Relaxed point defects in SbB4Br4 (P4/nnc)

Each is one defect in a periodic cell, named by the atoms that it adds and removes. Nearby atoms may have rearranged, and its site needn't be the most stable one. Unless it was free, the lattice is the bulk crystal's, which may come from another functional.

One interstitial B atom (B33Br32Sb8, charge +1), loosely relaxed in r2SCAN+rVV10:
73
Lattice="-8.7405 -8.7405 0 8.7405 -8.7405 0 0 -8.7405 10.9232" pbc="T T T"
B -0.475 -7.487 0.529
B -1.16 -9.062 0.553
B -0.56 -16.264 0.738
B 7.472 -9.295 0.743
B 0.482 -9.872 0.777
B -7.536 -8.226 0.778
B 1.226 -8.145 0.766
B 0.498 -1.282 0.782
Br 3.01 -7.425 1.245
Br -1.269 -14.526 1.286
Br 1.121 -11.667 1.335
Br 5.727 -9.986 1.291
Br -5.829 -7.422 1.344
Br 1.146 -3.047 1.36
Br -2.909 -9.242 1.507
Br -1.536 -6.068 1.525
Sb -0.056 -17.492 2.637
B -1.898 -7.789 2.688
Sb -4.43 -13.206 2.806
Sb 4.281 -13.1 2.814
Sb 0.26 -8.749 2.848
Br -1.481 -11.867 4.006
Br 7.346 -11.954 4.077
Br -5.601 -10.176 4.075
Br -3.133 -16.145 4.176
Br 1.339 -14.312 4.188
Br 3.234 -10.139 4.161
Br 1.339 -5.67 4.189
Br -3.162 -7.485 4.341
B -3.854 -14.405 4.7
B 4.861 -14.323 4.688
B -5.644 -13.694 4.709
B 3.088 -13.642 4.722
B -3.17 -12.621 4.664
B 5.619 -12.612 4.689
B -4.921 -11.921 4.674
B 3.874 -11.879 4.725
B -3.868 -11.898 6.149
B -4.896 -14.396 6.188
B 3.851 -14.389 6.178
B 5.639 -13.652 6.17
B -3.127 -13.642 6.163
B -5.636 -12.62 6.171
B 3.144 -12.605 6.208
B 4.93 -11.905 6.2
Br 1.378 -20.644 6.749
Br 3.174 -16.151 6.702
Br 7.375 -14.36 6.719
Br -1.367 -14.286 6.712
Br -3.14 -10.174 6.735
Br -3.098 -18.927 6.779
Br -5.581 -16.134 6.784
Br 1.428 -11.869 6.787
Sb -4.381 -13.121 8.043
Sb 4.405 -13.173 8.066
Sb 0.11 -17.471 8.213
Sb 0.057 -8.807 8.331
Br 5.771 -16.327 9.548
Br -2.967 -16.15 9.493
Br 1.32 -14.43 9.531
Br 1.184 -23.259 9.616
Br -1.222 -11.78 9.643
Br -1.288 -20.421 9.686
Br 2.993 -18.745 9.741
Br -5.699 -18.736 9.76
B -1.197 -16.861 9.94
B -0.55 -18.67 10.146
B 0.572 -16.135 10.111
B 0.512 -25.004 10.198
B -7.476 -18.039 10.24
B 1.253 -17.966 10.191
B 7.499 -17.006 10.169
B -0.517 -10.034 10.207

One interstitial B atom (B33Br32Sb8, charge +3), relaxed in r2SCAN+rVV10:
73
Lattice="-8.7405 -8.7405 0 8.7405 -8.7405 0 0 -8.7405 10.9232" pbc="T T T"
B -4.349 -8.725 0.08
B -0.534 -7.411 0.74
B -0.458 -16.243 0.805
B 0.5 -9.941 0.798
B 7.577 -9.263 0.763
B -1.216 -9.175 0.787
B -7.481 -8.268 0.792
B 1.203 -8.175 0.75
B 0.571 -1.292 0.75
Br -1.26 -5.662 1.182
Br 1.286 -3.044 1.197
Br 5.826 -9.923 1.302
Br -3.128 -9.84 1.303
Br -5.567 -7.609 1.299
Br 2.954 -7.501 1.272
Br -1.164 -14.56 1.459
Br 1.202 -11.627 1.453
Sb 0.069 -17.566 2.693
Sb -0.019 -8.614 2.683
Sb -4.43 -13.288 2.864
Sb 4.461 -12.897 2.868
Br 1.483 -14.28 3.996
Br -1.457 -11.923 4.009
Br -5.587 -10.168 4.024
Br -3.099 -7.268 4.018
Br -3.125 -16.151 4.326
Br 7.424 -11.763 4.266
Br 3.13 -10.045 4.329
Br 1.331 -5.669 4.251
B 4.949 -14.279 4.667
B 3.183 -13.571 4.688
B -3.158 -12.633 4.698
B -4.918 -11.91 4.665
B -3.855 -14.401 4.798
B -5.66 -13.681 4.761
B 5.679 -12.505 4.771
B 3.869 -11.795 4.795
B 3.871 -14.384 6.134
B -3.851 -11.812 6.139
B 5.677 -13.652 6.186
B -3.159 -13.588 6.24
B 3.168 -12.618 6.232
B -5.661 -12.537 6.178
B -4.918 -14.302 6.276
B 4.922 -11.888 6.28
Br 3.139 -16.135 6.592
Br -3.117 -10.063 6.605
Br 1.337 -20.552 6.699
Br 7.42 -14.373 6.713
Br -3.164 -18.89 6.945
Br -5.594 -16.032 6.936
Br -1.46 -14.303 6.928
Br 1.456 -11.925 6.91
Sb 4.426 -13.275 8.074
Sb -4.423 -12.92 8.073
Sb -0.106 -17.563 8.288
Sb 0.136 -8.633 8.296
Br 1.174 -14.559 9.469
Br -1.147 -11.627 9.487
Br 2.917 -18.654 9.602
Br 5.862 -16.267 9.616
Br 1.352 -23.162 9.827
Br -1.298 -20.51 9.816
Br -5.541 -18.611 9.781
Br -3.165 -16.32 9.773
B 0.602 -24.908 10.25
B -0.561 -18.762 10.245
B 1.181 -17.995 10.185
B -7.463 -17.935 10.225
B -1.239 -16.995 10.218
B 7.599 -16.929 10.195
B 0.48 -16.235 10.154
B -0.446 -9.952 10.168

One interstitial B atom (B33Br32Sb8, charge -1), loosely relaxed in r2SCAN+rVV10:
73
Lattice="-8.7405 -8.7405 0 8.7405 -8.7405 0 0 -8.7405 10.9232" pbc="T T T"
B 0.452 -9.917 0.698
B -1.254 -9.221 0.678
B 1.16 -8.204 0.688
B -0.55 -7.507 0.677
B -0.541 -16.232 0.76
B 7.464 -9.259 0.751
B -7.521 -8.223 0.766
B 0.487 -1.25 0.752
Br -1.226 -14.493 1.332
Br 5.717 -9.952 1.301
Br -5.776 -7.534 1.329
Br -1.237 -5.79 1.317
Br 1.174 -2.994 1.319
Br 1.13 -11.631 1.354
Br -2.953 -9.906 1.363
Br 2.868 -7.518 1.352
B -0.053 -8.701 1.791
Sb -0.038 -17.487 2.638
Sb -4.407 -13.084 2.79
Sb 4.355 -13.116 2.848
Sb -0.027 -8.718 3.987
Br -3.255 -16.111 4.096
Br -1.387 -11.994 4.101
Br 3.055 -10.16 4.129
Br -5.581 -10.08 4.122
Br 1.335 -5.51 4.096
Br 1.398 -14.403 4.176
Br 7.322 -11.824 4.186
Br -3.076 -7.332 4.159
B -3.912 -14.351 4.666
B 4.926 -14.338 4.748
B 3.125 -13.651 4.73
B -5.663 -13.58 4.678
B -3.143 -12.611 4.681
B 5.594 -12.568 4.744
B 3.802 -11.88 4.731
B -4.89 -11.833 4.68
B -5.639 -12.545 6.149
B 3.868 -14.369 6.209
B -4.954 -14.331 6.152
B -3.176 -13.654 6.152
B 5.614 -13.6 6.229
B 3.102 -12.602 6.211
B -3.853 -11.865 6.158
B 4.847 -11.844 6.209
Br 1.377 -20.554 6.726
Br -5.699 -16.064 6.69
Br -1.449 -14.396 6.708
Br -3.086 -10.142 6.701
Br -3.24 -18.831 6.778
Br 3.202 -16.116 6.781
Br 7.361 -14.289 6.795
Br 1.348 -11.921 6.765
Sb -4.409 -13.092 8.037
Sb 4.348 -13.099 8.099
Sb -0.026 -17.472 8.217
Sb -0.025 -8.732 8.316
Br -1.298 -20.461 9.585
Br -5.787 -18.704 9.626
Br 2.961 -18.712 9.611
Br -3.04 -16.213 9.582
Br 5.736 -16.231 9.647
Br 1.21 -14.473 9.564
Br -1.259 -11.714 9.62
Br 1.227 -23.235 9.663
B -0.574 -18.702 10.104
B 1.202 -17.985 10.115
B -1.281 -16.94 10.094
B 0.493 -16.229 10.095
B 0.51 -24.976 10.206
B -7.522 -18.004 10.202
B 7.475 -16.944 10.199
B -0.555 -9.978 10.193

One interstitial B atom (B33Br32Sb8, charge -3), loosely relaxed in r2SCAN+rVV10:
73
Lattice="-8.7405 -8.7405 0 8.7405 -8.7405 0 0 -8.7405 10.9232" pbc="T T T"
B 0.938 -10.149 0.622
B 7.423 -9.35 0.615
B 0.481 -1.304 0.647
B -0.608 -16.334 0.707
B -1.496 -9.148 0.723
B 1.383 -8.401 0.706
B -7.596 -8.273 0.736
B -0.441 -7.717 0.817
Br 1.973 -11.765 0.88
Br 5.673 -10.075 1.076
Br 1.271 -3.039 1.141
B -2.778 -5.505 1.233
Br -1.305 -14.613 1.329
Br 3.068 -7.598 1.295
Br -3.186 -9.874 1.36
Br -5.954 -7.506 1.455
Br -0.865 -5.891 1.674
Sb 4.54 -13.223 2.514
Sb 0.054 -9.216 2.519
Sb -0.139 -17.641 2.572
Sb -4.363 -13.228 2.786
Br -5.703 -10.211 4.005
Br 1.375 -14.094 4.142
Br -1.403 -11.974 4.136
Br 7.295 -11.824 4.106
Br 3.086 -10.175 4.157
Br -3.347 -7.366 4.163
Br 1.45 -5.826 4.199
Br -3.103 -16.124 4.292
B 5.475 -12.573 4.621
B -4.96 -11.927 4.602
B 4.753 -14.283 4.674
B -5.614 -13.697 4.704
B -3.157 -12.628 4.697
B -3.841 -14.369 4.765
B 3.117 -13.488 4.837
B 3.81 -11.879 4.852
B 5.59 -13.638 6.106
B -5.673 -12.57 6.097
B -3.923 -11.818 6.088
B -4.888 -14.297 6.241
B 3.78 -14.289 6.233
B -3.188 -13.572 6.231
B 4.873 -11.846 6.227
B 3.155 -12.544 6.377
Br 7.356 -14.415 6.549
Br 1.286 -20.656 6.598
Br -3.191 -10.053 6.568
Br -3.081 -18.845 6.743
Br 3.014 -16.014 6.748
Br -1.479 -14.285 6.882
Br 1.402 -11.843 6.948
Br -5.482 -16.029 6.951
Sb 4.515 -13.137 8.149
Sb -4.492 -12.884 8.064
Sb 0.036 -8.715 8.234
Sb -0.407 -17.491 8.347
Br 2.868 -18.499 9.124
Br 5.763 -16.285 9.488
Br -1.248 -11.733 9.467
Br -5.699 -18.569 9.628
Br 1.157 -23.252 9.664
Br 1.135 -14.588 9.675
Br -1.281 -20.544 9.894
B 1.252 -18.008 10.105
B 7.474 -17.002 10.106
B -0.523 -10.013 10.076
B 0.467 -25.004 10.178
B -7.498 -17.987 10.156
B -1.183 -17.055 10.298
B 0.528 -16.373 10.264
B -0.445 -18.809 10.38
Br -3.292 -14.792 10.382

One interstitial B atom (B33Br32Sb8, charge +2, atomic moments summing to 0.5 μB), relaxed in r2SCAN+rVV10:
73
Lattice="-8.7405 -8.7405 0 8.7405 -8.7405 0 0 -8.7405 10.9232" pbc="T T T"
B -4.352 -8.718 0.075
B 1.213 -8.181 0.746
B -0.546 -7.409 0.723
B 0.584 -1.284 0.726
B -0.479 -16.251 0.799
B 0.529 -9.917 0.794
B 7.574 -9.248 0.757
B -1.215 -9.15 0.791
B -7.48 -8.282 0.8
Br -1.281 -5.649 1.142
Br 1.308 -3.047 1.15
Br 5.825 -9.912 1.303
Br -3.121 -9.808 1.305
Br -5.57 -7.622 1.313
Br 2.963 -7.505 1.278
Br -1.178 -14.563 1.453
Br 1.234 -11.603 1.45
Sb 0.087 -17.554 2.701
Sb -0.036 -8.615 2.694
Sb -4.433 -13.317 2.857
Sb 4.468 -12.879 2.863
Br 1.494 -14.252 3.988
Br -1.467 -11.956 4.009
Br -5.6 -10.207 3.996
Br -3.096 -7.251 4.002
Br 1.326 -5.689 4.24
Br 7.426 -11.76 4.272
Br -3.121 -16.16 4.354
Br 3.131 -10.046 4.368
B 4.955 -14.27 4.656
B 3.196 -13.559 4.683
B -3.174 -12.65 4.693
B -4.93 -11.934 4.652
B -3.868 -14.415 4.809
B -5.673 -13.695 4.761
B 5.689 -12.506 4.781
B 3.881 -11.794 4.817
B 3.884 -14.393 6.119
B -3.869 -11.821 6.126
B 5.686 -13.662 6.182
B -3.176 -13.585 6.245
B 3.18 -12.632 6.241
B -5.677 -12.545 6.167
B -4.931 -14.306 6.28
B 4.934 -11.906 6.297
Br 3.137 -16.142 6.56
Br -3.131 -10.072 6.583
Br 1.331 -20.546 6.696
Br 7.424 -14.391 6.711
Br -5.605 -16.028 6.947
Br -1.468 -14.275 6.931
Br 1.466 -11.946 6.914
Br -3.148 -18.92 6.977
Sb 4.434 -13.305 8.075
Sb -4.44 -12.917 8.073
Sb -0.12 -17.537 8.282
Sb 0.153 -8.63 8.286
Br 1.198 -14.557 9.477
Br -1.173 -11.612 9.489
Br 2.917 -18.646 9.593
Br 5.858 -16.27 9.619
Br -5.535 -18.593 9.771
Br -3.17 -16.324 9.769
Br 1.375 -23.156 9.872
Br -1.317 -20.505 9.866
B 1.187 -17.974 10.189
B -7.465 -17.915 10.217
B -1.236 -16.997 10.21
B 7.594 -16.939 10.199
B 0.506 -16.236 10.163
B -0.474 -9.933 10.17
B 0.613 -24.911 10.271
B -0.565 -18.745 10.266

One interstitial B atom (B33Br32Sb8, charge -2, atomic moments summing to 0.5 μB), loosely relaxed in r2SCAN+rVV10:
73
Lattice="-8.7405 -8.7405 0 8.7405 -8.7405 0 0 -8.7405 10.9232" pbc="T T T"
B 0.961 -10.164 0.59
B 7.413 -9.359 0.62
B -0.614 -16.333 0.709
B -1.485 -9.165 0.705
B 1.39 -8.415 0.691
B -7.605 -8.273 0.745
B 0.471 -1.309 0.664
Br 2 -11.783 0.836
B -0.428 -7.738 0.807
Br 5.664 -10.089 1.077
B -2.745 -5.483 1.249
Br 1.244 -3.045 1.165
Br -1.31 -14.607 1.321
Br -3.177 -9.899 1.33
Br 3.068 -7.594 1.282
Br -5.962 -7.528 1.471
Br -0.829 -5.92 1.682
Sb 4.51 -13.164 2.544
Sb 0.07 -9.259 2.492
Sb -0.167 -17.642 2.566
Sb -4.378 -13.221 2.823
Br -5.701 -10.191 4.019
Br 1.376 -14.075 4.119
Br -1.422 -11.954 4.142
Br 7.32 -11.829 4.122
Br -3.328 -7.359 4.137
Br 3.107 -10.16 4.151
Br 1.448 -5.841 4.224
Br -3.117 -16.105 4.308
B 5.502 -12.576 4.627
B -4.966 -11.907 4.618
B 4.773 -14.284 4.66
B -5.626 -13.701 4.725
B -3.173 -12.604 4.708
B -3.856 -14.355 4.783
B 3.121 -13.47 4.802
B 3.807 -11.869 4.84
B 5.593 -13.65 6.112
B -5.696 -12.559 6.114
B -3.934 -11.796 6.11
B 3.783 -14.29 6.195
B -3.198 -13.55 6.249
B 4.875 -11.839 6.209
B -4.9 -14.286 6.265
B 3.167 -12.541 6.372
Br 1.268 -20.655 6.619
Br 7.354 -14.437 6.561
Br -3.202 -10.036 6.585
Br 3.014 -16.009 6.717
Br -3.095 -18.845 6.756
Br -1.497 -14.249 6.914
Br 1.412 -11.834 6.933
Br -5.474 -16.02 6.981
Sb 4.528 -13.154 8.122
Sb -4.509 -12.856 8.071
Sb 0.037 -8.738 8.247
Sb -0.412 -17.491 8.331
Br 2.883 -18.481 9.094
Br 5.757 -16.298 9.486
Br -1.232 -11.751 9.477
Br -5.709 -18.572 9.635
Br 1.167 -23.265 9.672
Br 1.128 -14.588 9.668
Br -1.254 -20.558 9.866
B 1.262 -18.01 10.082
B 7.467 -17.007 10.105
B -0.53 -10.025 10.08
B 0.467 -25.012 10.175
B -7.503 -17.995 10.162
B 0.534 -16.383 10.249
B -1.178 -17.065 10.287
B -0.429 -18.82 10.353
Br -3.322 -14.807 10.421

One interstitial Br atom (B32Br33Sb8, charge +1), loosely relaxed in r2SCAN+rVV10:
73
Lattice="-8.7405 -8.7405 0 8.7405 -8.7405 0 0 -8.7405 10.9232" pbc="T T T"
Br -4.407 -7.016 0.058
B -1.157 -9.31 0.626
B 0.603 -10.049 0.699
B 7.289 -9.34 0.731
B 1.359 -8.282 0.746
B -0.394 -7.535 0.68
B -0.784 -16.29 0.77
B 0.948 -16.99 0.876
B 0.32 -1.29 0.854
Br -2.904 -10.048 1.103
Br 5.575 -10.116 1.244
Br -1.098 -5.813 1.246
Br -1.487 -14.538 1.275
Br 1.238 -11.8 1.301
Br 3.062 -7.577 1.388
Br 1.029 -2.996 1.472
Br 2.485 -16.139 1.791
Sb 0.017 -8.808 2.563
Sb -0.367 -17.535 2.704
Sb -4.449 -13.132 2.854
Sb 4.263 -12.994 2.89
Br -3.266 -7.282 4.019
Br -1.433 -11.852 4.063
Br 7.32 -11.906 4.132
Br -5.65 -10.129 4.13
Br 1.384 -5.671 4.243
Br -3.182 -16.103 4.253
Br 1.276 -14.201 4.335
Br 3.065 -10.058 4.302
B -3.863 -14.332 4.746
B 4.826 -14.306 4.711
B -3.154 -12.554 4.684
B 5.571 -12.556 4.73
B -4.928 -11.852 4.714
B -5.634 -13.643 4.768
B 3.068 -13.558 4.797
B 3.802 -11.802 4.811
B 3.844 -14.331 6.232
B -3.111 -13.561 6.193
B 5.615 -13.641 6.184
B -5.615 -12.555 6.222
B -3.842 -11.804 6.166
B 4.912 -11.849 6.246
B -4.87 -14.306 6.253
B 3.138 -12.549 6.302
Br 3.163 -16.098 6.737
Br 7.352 -14.404 6.666
Br -1.326 -14.199 6.688
Br -3.109 -10.062 6.673
Br 1.367 -20.643 6.788
Br -3.101 -18.862 6.811
Br -5.536 -16.021 6.939
Br 1.426 -11.846 6.944
Sb 4.453 -13.126 8.113
Sb -4.33 -12.997 8.084
Sb 0.27 -17.523 8.238
Sb -0.004 -8.792 8.382
Br -2.581 -16.151 9.237
Br -1.09 -20.485 9.497
Br 5.665 -16.336 9.495
Br 3.105 -18.819 9.619
Br 1.399 -14.527 9.643
Br -1.24 -11.805 9.618
Br 1.069 -23.285 9.728
Br -5.85 -18.782 9.908
B -0.375 -18.772 10.094
B -1.01 -16.993 10.091
B 1.397 -18.069 10.183
B 7.356 -17.027 10.173
B 0.72 -16.283 10.164
B -0.622 -10.05 10.229
B 0.36 -25.01 10.278
B -7.609 -18.043 10.343

One interstitial Br atom (B32Br33Sb8, charge -1), loosely relaxed in r2SCAN+rVV10:
73
Lattice="-8.7405 -8.7405 0 8.7405 -8.7405 0 0 -8.7405 10.9232" pbc="T T T"
Br -4.227 -4.646 0.025
B 0.596 -10.074 0.736
B -1.172 -9.342 0.731
B 7.472 -9.305 0.738
B 1.315 -8.303 0.729
B -0.442 -7.582 0.727
B 0.496 -1.296 0.745
B -0.538 -16.29 0.756
B -7.512 -8.268 0.767
Br -1.233 -14.556 1.341
Br 1.289 -11.804 1.314
Br -2.924 -10.005 1.299
Br 5.734 -9.992 1.291
Br 3.04 -7.582 1.306
Br -1.115 -5.852 1.294
Br 1.177 -3.046 1.297
Br -5.795 -7.563 1.357
Sb -0.034 -17.546 2.628
Sb 0.069 -8.823 2.613
Sb -4.342 -13.166 2.727
Sb 4.269 -12.947 2.911
Br -5.546 -10.109 3.967
Br -1.351 -11.926 4.092
Br -3.204 -7.223 4.081
Br 1.377 -5.593 4.077
Br -3.151 -16.12 4.198
Br 7.26 -11.797 4.24
Br 1.366 -14.3 4.261
Br 3.031 -10.088 4.395
B -4.879 -11.855 4.548
B -5.618 -13.614 4.608
B -3.12 -12.588 4.611
B -3.856 -14.349 4.664
B 4.833 -14.256 4.763
B 3.099 -13.567 4.848
B 5.522 -12.519 4.835
B 3.785 -11.836 4.926
B -5.601 -12.526 6.049
B -4.912 -14.263 6.138
B -3.176 -13.576 6.142
B -3.868 -11.836 6.054
B 3.835 -14.354 6.283
B 5.595 -13.621 6.271
B 3.1 -12.599 6.391
B 4.855 -11.859 6.377
Br 1.393 -20.536 6.608
Br -3.13 -10.093 6.61
Br 7.36 -14.349 6.733
Br 3.163 -16.134 6.759
Br -5.624 -15.982 6.783
Br -1.458 -14.289 6.781
Br -3.186 -18.86 6.946
Br 1.349 -11.948 6.979
Sb -4.425 -12.978 8.03
Sb 4.398 -13.184 8.214
Sb 0.074 -17.578 8.299
Sb 0.014 -8.771 8.316
Br -1.149 -20.561 9.627
Br 3.064 -18.78 9.613
Br -2.893 -16.363 9.598
Br 5.769 -16.285 9.599
Br 1.266 -14.583 9.596
Br -1.244 -11.746 9.597
Br 1.205 -23.281 9.652
Br -5.743 -18.711 9.669
B 0.511 -25.014 10.205
B -0.446 -18.818 10.18
B 1.324 -18.09 10.176
B -7.5 -18.039 10.204
B -1.17 -17.055 10.168
B 7.496 -16.996 10.186
B 0.592 -16.33 10.168
B -0.531 -10.026 10.18

Sb in place of one B atom (B31Br32Sb9, charge +2), loosely relaxed in r2SCAN+rVV10:
72
Lattice="-8.7405 -8.7405 0 8.7405 -8.7405 0 0 -8.7405 10.9232" pbc="T T T"
Br -4.976 -7.064 0.534
B -0.801 -16.2 0.645
B 7.495 -9.234 0.629
B 0.568 -9.953 0.803
B -1.177 -9.226 0.751
B 1.308 -8.167 0.824
B -0.472 -7.455 0.767
B 0.315 -1.425 0.8
Br -1.674 -14.585 1.243
Sb 1.558 -16.705 1.327
Br -2.911 -9.932 1.302
Br 5.723 -9.852 1.284
Br -1.304 -5.755 1.266
Br 1.214 -11.707 1.384
Br 3.044 -7.468 1.41
Br 0.797 -3.09 1.626
Sb 0.008 -8.692 2.68
Sb -0.678 -17.639 2.839
Sb -4.48 -13.243 2.837
Sb 4.427 -13.021 2.798
Br 1.449 -14.361 3.925
Br -1.431 -12.025 3.949
Br -5.637 -10.174 4.08
Br -3.158 -7.319 4.065
Br 3.14 -10.09 4.158
Br -3.213 -16.205 4.278
Br 7.354 -11.756 4.3
Br 1.332 -5.668 4.319
B 3.135 -13.611 4.621
B -3.143 -12.649 4.644
B -3.879 -14.393 4.742
B 4.898 -14.33 4.654
B 5.582 -12.531 4.742
B -4.908 -11.906 4.68
B 3.825 -11.838 4.712
B -5.65 -13.679 4.781
B 3.799 -14.389 6.1
B 3.07 -12.618 6.147
B -3.797 -11.844 6.118
B -3.094 -13.622 6.168
B 5.576 -13.641 6.172
B -5.586 -12.56 6.212
B 4.811 -11.883 6.227
B -4.868 -14.327 6.262
Br 3.078 -16.147 6.598
Br -3.037 -10.107 6.56
Br -1.343 -14.313 6.689
Br 7.331 -14.311 6.714
Br 1.331 -11.906 6.695
Br 1.436 -20.577 6.818
Br -3.297 -18.898 6.892
Br -5.543 -16.058 6.934
Sb 4.27 -13.232 8.033
Sb -4.268 -12.987 8.063
Sb 0.216 -17.445 8.335
Sb 0.492 -8.719 8.429
Br 5.839 -16.488 9.273
Br -2.782 -16.271 9.436
Br -1.25 -11.694 9.484
Br -1.186 -20.367 9.593
Br 0.909 -22.995 9.663
Br 1.336 -14.438 9.706
Br 3.104 -18.69 9.754
Br -5.745 -19.293 10.049
B 7.55 -17.016 10.021
B -0.485 -10.023 10.129
B 0.299 -24.722 10.201
B -0.422 -18.68 10.209
B -1.104 -16.937 10.19
B 0.639 -16.19 10.244
B 1.358 -17.971 10.28
B 1.307 -9.674 10.358

Sb in place of one B atom (B31Br32Sb9, charge -2), loosely relaxed in r2SCAN+rVV10:
72
Lattice="-8.7405 -8.7405 0 8.7405 -8.7405 0 0 -8.7405 10.9232" pbc="T T T"
B -0.48 -16.09 0.551
B -1.197 -9.263 0.631
B -0.541 -7.49 0.643
B 0.563 -9.94 0.693
B 7.657 -9.091 0.691
B 1.27 -8.183 0.706
B 0.574 -1.176 0.661
Br -4.968 -7.126 0.854
Br -1.609 -14.48 1.111
Br -2.912 -10.041 1.152
Br -1.35 -5.797 1.176
Br 1.081 -3.034 1.236
Br 1.214 -11.679 1.308
Br 3.005 -7.483 1.289
Br 5.955 -9.715 1.469
Sb 1.517 -15.057 1.683
Sb 0.329 -17.419 2.58
Sb -0.026 -8.689 2.552
Sb -4.446 -13.154 2.739
Sb 4.037 -13.34 3.009
Br 7.116 -12.045 4.044
Br -5.574 -10.129 4.014
Br -3.16 -16.084 4.115
Br -1.46 -11.941 4.098
Br 1.278 -5.597 4.065
Br 3.033 -10.255 4.29
Br -3.174 -7.401 4.33
B -5.71 -13.639 4.615
B -3.216 -12.631 4.642
B -4.956 -11.886 4.625
B -3.922 -14.377 4.651
B 5.454 -12.696 4.828
Br 1.215 -14.516 4.872
B 4.787 -14.434 4.921
B 3.736 -11.995 4.919
B 3.008 -13.743 5.065
B -5.011 -14.379 6.097
B -3.258 -13.634 6.142
B -5.722 -12.588 6.089
B -3.951 -11.903 6.117
B 5.599 -13.649 6.332
B 4.877 -11.927 6.332
B 3.86 -14.409 6.479
B 3.11 -12.619 6.467
Br 1.294 -20.531 6.583
Br -5.664 -16.144 6.622
Br -3.097 -18.911 6.738
Br -3.203 -10.213 6.729
Br -1.53 -14.269 6.79
Br 7.367 -14.324 6.807
Br 3.273 -16.187 7.093
Br 1.412 -11.842 7.07
Sb -4.555 -13.144 8.002
Sb 0.195 -17.474 8.232
Sb 0.04 -8.815 8.198
Sb 4.444 -13.103 8.3
Br 1.27 -23.231 9.317
Br -2.848 -16.375 9.33
Br -1.059 -20.455 9.507
Br 5.774 -16.342 9.478
Br -5.685 -18.621 9.649
Br 1.193 -14.434 9.611
Br 3.074 -18.768 9.692
Br -1.387 -11.64 9.687
B -8.178 -16.239 10.032
B -0.412 -18.715 10.1
B -1.152 -16.991 10.06
B 7.564 -16.916 10.077
B 0.575 -16.21 10.134
B 1.339 -17.989 10.166
B -7.467 -17.901 10.182
B -0.49 -9.926 10.158

Sb in place of one B atom (B31Br32Sb9, charge -1, atomic moments summing to 0.5 μB), loosely relaxed in r2SCAN+rVV10:
72
Lattice="-8.7405 -8.7405 0 8.7405 -8.7405 0 0 -8.7405 10.9232" pbc="T T T"
B -0.658 -16.167 0.545
B -1.206 -9.284 0.647
B 0.553 -9.968 0.693
B 7.553 -9.188 0.657
B 1.266 -8.198 0.705
B -0.535 -7.504 0.662
B 0.502 -1.223 0.657
Br -1.712 -14.531 1.061
Br -2.922 -10.058 1.17
Br -5.025 -7.251 1.176
Br -1.322 -5.805 1.217
Br 1.063 -3.043 1.25
Br 1.229 -11.708 1.296
Br 3.001 -7.501 1.286
Br 5.845 -9.842 1.387
Sb 1.307 -15.152 1.604
Sb 0.145 -17.477 2.573
Sb -0.017 -8.722 2.555
Sb -4.469 -13.126 2.77
Sb 4.247 -13.2 2.987
Br -5.588 -10.109 4.044
Br -3.17 -16.077 4.106
Br -1.439 -11.942 4.081
Br 7.24 -11.94 4.123
Br 1.296 -5.605 4.124
Br 3.084 -10.195 4.258
Br -3.085 -7.351 4.334
B -3.196 -12.614 4.646
B -3.912 -14.362 4.66
Br 1.298 -14.421 4.724
B -5.693 -13.633 4.657
B -4.942 -11.861 4.651
B 5.552 -12.617 4.826
B 4.881 -14.379 4.885
B 3.81 -11.908 4.89
B 3.101 -13.671 4.962
B -4.966 -14.362 6.132
B -3.211 -13.627 6.143
B -5.683 -12.571 6.127
B -3.909 -11.877 6.128
B 5.64 -13.615 6.325
B 4.901 -11.867 6.332
B 3.904 -14.371 6.409
B 3.148 -12.575 6.405
Br 1.333 -20.536 6.649
Br -5.621 -16.118 6.682
Br -1.47 -14.292 6.746
Br -3.172 -10.168 6.705
Br -3.11 -18.856 6.797
Br 7.39 -14.281 6.858
Br 3.264 -16.139 6.98
Br 1.426 -11.855 7
Sb -4.47 -13.112 8.019
Sb 0.14 -17.486 8.241
Sb 0.044 -8.85 8.192
Sb 4.446 -13.087 8.252
Br 1.233 -23.281 9.358
Br 5.721 -16.396 9.412
Br -2.901 -16.337 9.431
Br -1.087 -20.479 9.524
Br 1.208 -14.459 9.597
Br -1.361 -11.705 9.604
Br 3.049 -18.766 9.658
Br -5.711 -18.61 9.714
B 7.498 -16.984 10.035
B 0.501 -25.009 10.11
B -0.439 -18.73 10.105
B -1.181 -16.988 10.084
B 0.564 -16.226 10.135
B -0.534 -9.985 10.134
B 1.316 -18.005 10.157
B -7.523 -17.939 10.179
